Relaxed point defects in Nb6ScHf8Zr12N27 (Fm-3m)

Each is one defect in a periodic cell, named by the atoms that it adds and removes. Nearby atoms may have rearranged, and its site needn't be the most stable one. Unless it was free, the lattice is the bulk crystal's, which may come from another functional.

One N vacancy (Hf8N26Nb6ScZr12), relaxed in r2SCAN:
53
Lattice="6.7913 0 -6.7913 -6.7913 -6.7913 0 0 6.7913 -6.7913" pbc="T T T"
Nb 0 0 -11.457
Hf 2.205 2.205 -11.378
Hf 4.587 4.587 -11.378
N 4.482 2.31 -11.273
N 2.31 4.482 -11.273
N 0 0 -9.087
N 2.31 2.31 -9.101
N 4.482 4.482 -9.101
Zr 0 -2.226 -9.017
Zr -2.226 0 -9.017
Zr 2.226 0 -9.017
Zr 0 2.226 -9.017
Hf 4.587 2.205 -8.996
Hf 2.205 4.587 -8.996
Nb 0 -4.665 -6.791
N 0 -2.296 -6.791
Zr -2.226 -2.226 -6.791
Zr 2.226 -2.226 -6.791
Nb -4.665 0 -6.791
N -2.296 0 -6.791
Sc 0 0 -6.791
N 2.296 0 -6.791
Nb 4.665 0 -6.791
Zr -2.226 2.226 -6.791
Zr 2.226 2.226 -6.791
N 0 2.296 -6.791
N 4.517 2.274 -6.791
N 2.274 4.517 -6.791
Nb 0 4.665 -6.791
Hf -2.205 -4.587 -4.587
Hf -4.587 -2.205 -4.587
Zr 0 -2.226 -4.566
Zr -2.226 0 -4.566
Zr 2.226 0 -4.566
Zr 0 2.226 -4.566
N -4.482 -4.482 -4.482
N 0 -4.517 -4.517
N -2.31 -2.31 -4.482
N -4.517 0 -4.517
N 0 0 -4.495
N 4.517 0 -4.517
N 0 4.517 -4.517
N -2.31 -4.482 -2.31
N -4.482 -2.31 -2.31
N 0 -2.274 -2.274
N -2.274 0 -2.274
N 2.274 0 -2.274
N 0 2.274 -2.274
Hf -4.587 -4.587 -2.205
Hf -2.205 -2.205 -2.205
Nb 0 0 -2.126
N -4.517 -4.517 0
N -2.274 -2.274 0
